Relaxed structures: Mg2TaN3

Films of Mg2TaN3 with (110) faces were cut to different thicknesses. Each has the bulk's composition, and bare surfaces. Indices refer to the conventional cell of the ordered crystal (C2/c). On the hexagonal axes of the simpler crystal in which Mg and Ta aren't told apart, (110) is of the type {11-21}. The in-plane lattice was held at the bulk's, and all atoms relaxed.

The (110) surface of Mg2TaN3 (C2/c), 5.0 Å film, relaxed in HSE06:
12
Lattice="5.6797 -0.0072 0 -2.1705 5.2056 0 0 0 17.1232" pbc="T T F"
N 4.38 0.239 6.624
Mg 1.171 3.761 6.687
N 2.565 2.601 7.527
Mg 3.688 4.371 7.526
N -0.287 3.171 7.927
Ta 4.183 1.54 7.951
N 0.282 0.466 9.196
Ta 1.492 2.09 9.173
N 3.11 1.028 9.597
Mg -0.184 4.464 9.598
Mg 2.333 5.074 10.436
N 1.296 3.391 10.499

The (110) surface of Mg2TaN3 (C2/c), 5.0 Å film, relaxed in PBEsol:
12
Lattice="5.6733 -0.0001 0 -2.1615 5.2027 0 0 0 17.1232" pbc="T T F"
N 4.377 0.248 6.614
Mg 1.169 3.768 6.682
N 2.57 2.602 7.518
Mg 3.696 4.373 7.515
N -0.276 3.167 7.938
Ta 4.185 1.541 7.963
N 0.276 0.469 9.185
Ta 1.488 2.096 9.16
N 3.104 1.035 9.606
Mg -0.185 4.466 9.608
Mg 2.343 5.072 10.441
N 1.296 3.389 10.509

The (110) surface of Mg2TaN3 (C2/c), 5.0 Å film, relaxed in r2SCAN:
12
Lattice="5.6812 -0.0075 0 -2.1713 5.2108 0 0 0 17.1232" pbc="T T F"
N 4.381 0.237 6.62
Mg 1.168 3.762 6.68
N 2.564 2.604 7.522
Mg 3.692 4.376 7.519
Ta 4.184 1.542 7.95
N -0.289 3.179 7.929
N 0.284 0.462 9.194
Ta 1.493 2.091 9.173
N 3.112 1.029 9.602
Mg -0.186 4.468 9.604
Mg 2.337 5.082 10.444
N 1.295 3.396 10.503

The (110) surface of Mg2TaN3 (C2/c), 9.9 Å film, relaxed in HSE06:
24
Lattice="5.6797 -0.0072 0 -2.1705 5.2056 0 0 0 22.0847" pbc="T T F"
N 4.386 0.261 6.618
Mg 1.186 3.795 6.692
N 2.608 2.625 7.508
Mg 3.736 4.375 7.5
Ta 4.235 1.51 7.99
N -0.247 3.191 7.979
N 0.246 0.556 9.049
Ta 1.466 2.102 9.051
N 3.098 1.018 9.647
Mg -0.263 4.454 9.829
N 1.401 3.28 10.556
Mg 2.533 5.055 10.605
Mg 3.137 2.212 11.479
N -1.411 3.994 11.529
Mg 0.254 2.82 12.256
N 4.743 1.043 12.438
N 1.915 1.512 13.035
Ta -1.475 5.172 13.033
Ta 3.606 0.551 14.095
N 0.238 4.083 14.105
Mg 1.935 2.891 14.585
N 3.062 4.642 14.577
Mg -1.195 3.478 15.393
N 3.455 1.8 15.467

The (110) surface of Mg2TaN3 (C2/c), 9.9 Å film, relaxed in PBEsol:
24
Lattice="5.6733 -0.0001 0 -2.1615 5.2027 0 0 0 22.0847" pbc="T T F"
N 4.388 0.269 6.613
Mg 1.185 3.803 6.688
N 2.615 2.625 7.496
Mg 3.745 4.38 7.496
Ta 4.234 1.517 8.001
N -0.234 3.19 7.992
Ta 1.462 2.109 9.043
N 0.254 0.552 9.053
N 3.103 1.021 9.649
Mg -0.255 4.46 9.831
N 1.407 3.284 10.56
Mg 2.542 5.057 10.609
Mg 3.131 2.216 11.476
N -1.407 3.99 11.525
Mg 0.255 2.814 12.254
N 4.732 1.049 12.436
N 1.907 1.519 13.032
Ta -1.463 5.164 13.042
Ta 3.601 0.554 14.084
N 0.234 4.084 14.093
Mg 1.928 2.893 14.589
N 3.058 4.648 14.589
Mg -1.186 3.47 15.397
N 3.446 1.802 15.472

The (110) surface of Mg2TaN3 (C2/c), 9.9 Å film, relaxed in r2SCAN:
24
Lattice="5.6812 -0.0075 0 -2.1713 5.2108 0 0 0 22.0847" pbc="T T F"
N 4.387 0.257 6.612
Mg 1.182 3.795 6.683
N 2.608 2.626 7.5
Mg 3.738 4.379 7.492
Ta 4.234 1.511 7.988
N -0.249 3.198 7.981
N 0.249 0.549 9.048
Ta 1.464 2.103 9.049
N 3.102 1.018 9.651
Mg -0.263 4.459 9.827
N 1.402 3.284 10.558
Mg 2.536 5.059 10.606
Mg 3.136 2.214 11.479
N -1.411 3.997 11.527
Mg 0.254 2.822 12.258
N 4.741 1.045 12.434
N 1.912 1.521 13.037
Ta -1.474 5.178 13.036
Ta 3.609 0.551 14.096
N 0.239 4.083 14.104
Mg 1.934 2.895 14.593
N 3.064 4.647 14.585
Mg -1.191 3.486 15.402
N 3.456 1.805 15.472

The (110) surface of Mg2TaN3 (C2/c), 14.9 Å film, relaxed in HSE06:
36
Lattice="5.6797 -0.0072 0 -2.1705 5.2056 0 0 0 27.0462" pbc="T T F"
N 4.383 0.262 6.618
Mg 1.183 3.797 6.689
N 2.607 2.625 7.504
Mg 3.734 4.376 7.499
Ta 4.233 1.511 7.99
N -0.249 3.193 7.979
N 0.246 0.558 9.045
Ta 1.464 2.104 9.047
N 3.096 1.024 9.649
Mg -0.263 4.457 9.832
N 1.403 3.285 10.551
Mg 2.545 5.065 10.612
Mg 3.129 2.241 11.469
N -1.423 4.007 11.532
Mg 0.278 2.818 12.256
N 4.753 1.055 12.418
N 1.916 1.551 13.087
Ta -1.428 5.135 13.075
Ta 3.584 0.57 13.971
N 0.24 4.154 13.959
N 3.083 4.643 14.629
Mg 1.879 2.887 14.79
N 3.58 1.698 15.514
Mg -0.973 3.464 15.577
Mg 5.292 0.633 16.434
N 0.754 2.42 16.495
Mg 2.42 1.248 17.215
N -0.939 4.681 17.397
Ta 0.693 3.601 17.999
N 1.911 5.147 18.001
N 2.406 2.512 19.068
Ta 3.603 4.187 19.056
Mg 4.103 1.322 19.547
N -0.45 3.08 19.542
N -0.056 0.237 20.428
Mg 0.973 1.908 20.357

The (110) surface of Mg2TaN3 (C2/c), 14.9 Å film, relaxed in PBEsol:
36
Lattice="5.6733 -0.0001 0 -2.1615 5.2027 0 0 0 27.0462" pbc="T T F"
N 4.387 0.267 6.613
Mg 1.185 3.801 6.686
N 2.616 2.623 7.494
Mg 3.745 4.378 7.495
Ta 4.234 1.514 8.002
N -0.234 3.188 7.992
N 0.257 0.551 9.049
Ta 1.463 2.109 9.04
N 3.103 1.024 9.652
Mg -0.253 4.459 9.834
N 1.411 3.286 10.556
Mg 2.554 5.064 10.614
Mg 3.129 2.241 11.467
N -1.414 4.001 11.53
Mg 0.281 2.816 12.258
N 4.749 1.061 12.413
N 1.915 1.558 13.086
Ta -1.419 5.135 13.079
Ta 3.58 0.573 13.967
N 0.247 4.15 13.96
N 3.086 4.646 14.633
Mg 1.88 2.892 14.789
N 3.575 1.707 15.516
Mg -0.968 3.466 15.579
Mg 5.28 0.644 16.432
N 0.751 2.422 16.49
Mg 2.415 1.248 17.213
N -0.942 4.684 17.394
Ta 0.698 3.599 18.006
N 1.905 5.157 17.997
Ta 3.6 4.194 19.044
N 2.395 2.519 19.054
Mg 4.089 1.33 19.552
N -0.455 3.085 19.553
N -0.065 0.238 20.433
Mg 0.976 1.907 20.36

The (110) surface of Mg2TaN3 (C2/c), 14.9 Å film, relaxed in r2SCAN:
36
Lattice="5.6812 -0.0075 0 -2.1713 5.2108 0 0 0 27.0462" pbc="T T F"
N 4.384 0.259 6.611
Mg 1.179 3.796 6.679
N 2.606 2.627 7.494
Mg 3.736 4.38 7.489
Ta 4.233 1.512 7.987
N -0.251 3.199 7.979
N 0.249 0.551 9.043
Ta 1.462 2.105 9.043
N 3.099 1.023 9.651
Mg -0.264 4.461 9.828
N 1.402 3.289 10.552
Mg 2.546 5.069 10.611
Mg 3.128 2.241 11.468
N -1.424 4.009 11.528
Mg 0.276 2.82 12.256
N 4.752 1.057 12.411
N 1.914 1.558 13.087
Ta -1.428 5.141 13.076
Ta 3.585 0.57 13.971
N 0.243 4.153 13.959
N 3.086 4.646 14.635
Mg 1.881 2.891 14.79
N 3.581 1.702 15.518
Mg -0.971 3.469 15.579
Mg 5.292 0.634 16.435
N 0.755 2.422 16.494
Mg 2.421 1.249 17.218
N -0.943 4.687 17.395
Ta 0.695 3.605 18.003
N 1.908 5.159 18.004
N 2.408 2.511 19.067
Ta 3.606 4.191 19.059
Mg 4.102 1.323 19.557
N -0.449 3.084 19.552
N -0.056 0.241 20.435
Mg 0.978 1.914 20.367
